Relaxed structures: Ru5AuGa6

Films of Ru5AuGa6 with (001) faces were cut to different thicknesses. Each has the bulk's composition, and bare surfaces. Indices refer to the conventional cell of the ordered crystal (Immm). On the cubic axes of the simpler crystal in which Ru and Au aren't told apart, (001) is of the type {110}. The in-plane lattice was held at the bulk's, and all atoms relaxed.

Ru5AuGa6 (Immm), relaxed in PBEsol:
{"group": "Immm", "cell": {"a": 4.253, "b": 6.064, "c": 12.745}, "sites": [["Au", "2d", 0, 0.5, 0], ["Ga", "4h", 0, 0.2714, 0.5], ["Ga", "8l", 0, 0.2388, 0.1736], ["Ru", "2a", 0, 0, 0], ["Ru", "4i", 0, 0, 0.3453], ["Ru", "4j", 0, 0.5, 0.3302]]}

The (001) surface of Ru5AuGa6 (Immm), 6.4 Å film, relaxed in r2SCAN:
12
Lattice="6.0852 0 0 0 4.2668 0 0 0 17.4252" pbc="T T F"
Ga 1.565 2.133 6.428
Ga 4.52 2.133 6.428
Ru 0 0 6.724
Ru 3.043 0 6.652
Ga 1.6 0 8.713
Ga 4.485 0 8.713
Au 0 2.133 8.713
Ru 3.043 2.133 8.713
Ru 0 0 10.702
Ru 3.043 0 10.774
Ga 1.565 2.133 10.998
Ga 4.52 2.133 10.998

The (001) surface of Ru5AuGa6 (Immm), 6.4 Å film, relaxed in PBEsol:
12
Lattice="6.0645 0 0 0 4.2527 0 0 0 17.4252" pbc="T T F"
Ga 1.554 2.126 6.414
Ga 4.51 2.126 6.414
Ru 0 0 6.725
Ru 3.032 0 6.683
Ga 1.575 0 8.713
Ga 4.489 0 8.713
Au 0 2.126 8.713
Ru 3.032 2.126 8.713
Ru 0 0 10.701
Ru 3.032 0 10.742
Ga 1.554 2.126 11.012
Ga 4.51 2.126 11.012

The (001) surface of Ru5AuGa6 (Immm), 12.7 Å film, relaxed in r2SCAN:
24
Lattice="6.0852 0 0 0 4.2668 0 0 0 23.7973" pbc="T T F"
Ga 1.558 2.133 6.404
Ga 4.527 2.133 6.404
Ru 3.043 0 6.612
Ru 0 0 6.737
Ga 1.643 0 8.681
Ga 4.442 0 8.681
Au 0 2.133 8.713
Ru 3.043 2.133 8.78
Ru 0 0 10.686
Ru 3.043 0 10.88
Ga 1.593 2.133 10.924
Ga 4.492 2.133 10.924
Ga 1.449 0 12.873
Ga 4.636 0 12.873
Ru 0 2.133 12.918
Ru 3.043 2.133 13.111
Ru 0 0 15.017
Au 3.043 0 15.084
Ga 1.4 2.133 15.117
Ga 4.686 2.133 15.117
Ru 3.043 2.133 17.06
Ru 0 2.133 17.186
Ga 1.485 0 17.393
Ga 4.6 0 17.393

The (001) surface of Ru5AuGa6 (Immm), 12.7 Å film, relaxed in PBEsol:
24
Lattice="6.0645 0 0 0 4.2527 0 0 0 23.7973" pbc="T T F"
Ga 1.552 2.126 6.399
Ga 4.513 2.126 6.399
Ru 3.032 0 6.642
Ru 0 0 6.747
Ga 1.626 0 8.696
Ga 4.438 0 8.696
Au 0 2.126 8.713
Ru 3.032 2.126 8.79
Ru 0 0 10.696
Ru 3.032 0 10.88
Ga 1.58 2.126 10.918
Ga 4.484 2.126 10.918
Ga 1.452 0 12.879
Ga 4.612 0 12.879
Ru 0 2.126 12.918
Ru 3.032 2.126 13.101
Ru 0 0 15.007
Au 3.032 0 15.084
Ga 1.406 2.126 15.101
Ga 4.658 2.126 15.101
Ru 3.032 2.126 17.05
Ru 0 2.126 17.155
Ga 1.481 0 17.398
Ga 4.584 0 17.398

The (001) surface of Ru5AuGa6 (Immm), 19.1 Å film, relaxed in r2SCAN:
36
Lattice="6.0852 0 0 0 4.2668 0 0 0 30.1695" pbc="T T F"
Ga 1.561 2.133 6.388
Ga 4.524 2.133 6.388
Ru 3.043 0 6.604
Ru 0 0 6.724
Ga 1.642 0 8.671
Ga 4.444 0 8.671
Au 0 2.133 8.697
Ru 3.043 2.133 8.77
Ru 0 0 10.679
Ru 3.043 0 10.87
Ga 1.594 2.133 10.911
Ga 4.491 2.133 10.911
Ga 1.448 0 12.86
Ga 4.637 0 12.86
Ru 0 2.133 12.904
Ru 3.043 2.133 13.119
Ru 0 0 15.085
Au 3.043 0 15.085
Ga 1.378 2.133 15.085
Ga 4.707 2.133 15.085
Ru 3.043 2.133 17.05
Ga 1.448 0 17.309
Ga 4.637 0 17.309
Ru 0 2.133 17.265
Ru 3.043 0 19.3
Ga 1.594 2.133 19.258
Ga 4.491 2.133 19.258
Ru 0 0 19.491
Ru 3.043 2.133 21.4
Ga 1.642 0 21.499
Ga 4.444 0 21.499
Au 0 2.133 21.472
Ru 0 0 23.445
Ru 3.043 0 23.566
Ga 1.561 2.133 23.782
Ga 4.524 2.133 23.782

The (001) surface of Ru5AuGa6 (Immm), 19.1 Å film, relaxed in PBEsol:
36
Lattice="6.0645 0 0 0 4.2527 0 0 0 30.1695" pbc="T T F"
Ga 1.553 2.126 6.396
Ga 4.511 2.126 6.396
Ru 3.032 0 6.643
Ru 0 0 6.745
Ga 1.625 0 8.697
Ga 4.44 0 8.697
Au 0 2.126 8.708
Ru 3.032 2.126 8.786
Ru 0 0 10.698
Ru 3.032 0 10.876
Ga 1.582 2.126 10.916
Ga 4.482 2.126 10.916
Ga 1.449 0 12.874
Ga 4.616 0 12.874
Ru 0 2.126 12.91
Ru 3.032 2.126 13.119
Ru 0 0 15.085
Au 3.032 0 15.085
Ga 1.381 2.126 15.085
Ga 4.684 2.126 15.085
Ru 3.032 2.126 17.051
Ga 1.449 0 17.296
Ga 4.616 0 17.296
Ru 0 2.126 17.26
Ru 3.032 0 19.294
Ga 1.582 2.126 19.253
Ga 4.482 2.126 19.253
Ru 0 0 19.471
Ru 3.032 2.126 21.384
Ga 1.625 0 21.472
Ga 4.44 0 21.472
Au 0 2.126 21.462
Ru 0 0 23.425
Ru 3.032 0 23.527
Ga 1.553 2.126 23.774
Ga 4.511 2.126 23.774
